Relaxed crystal structures

FeO(OH) (Cmc21), relaxed in r2SCAN:
{"group": "Cmc2_1", "cell": {"a": 3.092, "b": 12.526, "c": 3.818}, "sites": [["Fe", "4a", 0, 0.676, 0.25], ["O", "4a", 0, 0.2902, 0.251], ["O", "4a", 0, 0.0735, 0.2482], ["H", "4a", 0, 0.0203, 0.4415]]}

FeO(OH) (Imm2), relaxed in r2SCAN:
{"group": "Imm2", "cell": {"a": 3.111, "b": 3.228, "c": 9.013}, "sites": [["Fe", "2a", 0, 0, 0], ["O", "2b", 0, 0.5, 0.6062], ["O", "2b", 0, 0.5, 0.8872], ["H", "2b", 0, 0.5, 0.7739]]}

MoO(OH) (Pmn21), relaxed in r2SCAN:
{"group": "Pmn2_1", "cell": {"a": 2.839, "b": 4.76, "c": 5.285}, "sites": [["Mo", "2a", 0, 0.2368, 0], ["O", "2a", 0, 0.0371, 0.3489], ["O", "2a", 0, 0.4593, 0.6426], ["H", "2a", 0, 0.2919, 0.5205]]}

Fe3O4(OH) (Cm), relaxed in r2SCAN:
{"group": "Cm", "cell": {"a": 10.122, "b": 3.123, "c": 7.41, "beta": 122.63}, "sites": [["Fe", "2a", 0, 0, 0.5], ["Fe", "2a", 0.3892, 0, 0.8046], ["Fe", "2a", 0.2149, 0, 0.0522], ["O", "2a", -0.0026, 0, -0.0446], ["O", "2a", 0.2033, 0, 0.7956], ["O", "2a", 0.4178, 0, 0.5799], ["O", "2a", 0.5785, 0, 0.4103], ["O", "2a", 0.7933, 0, 0.206], ["H", "2a", 0.6385, 0, 0.344]]}
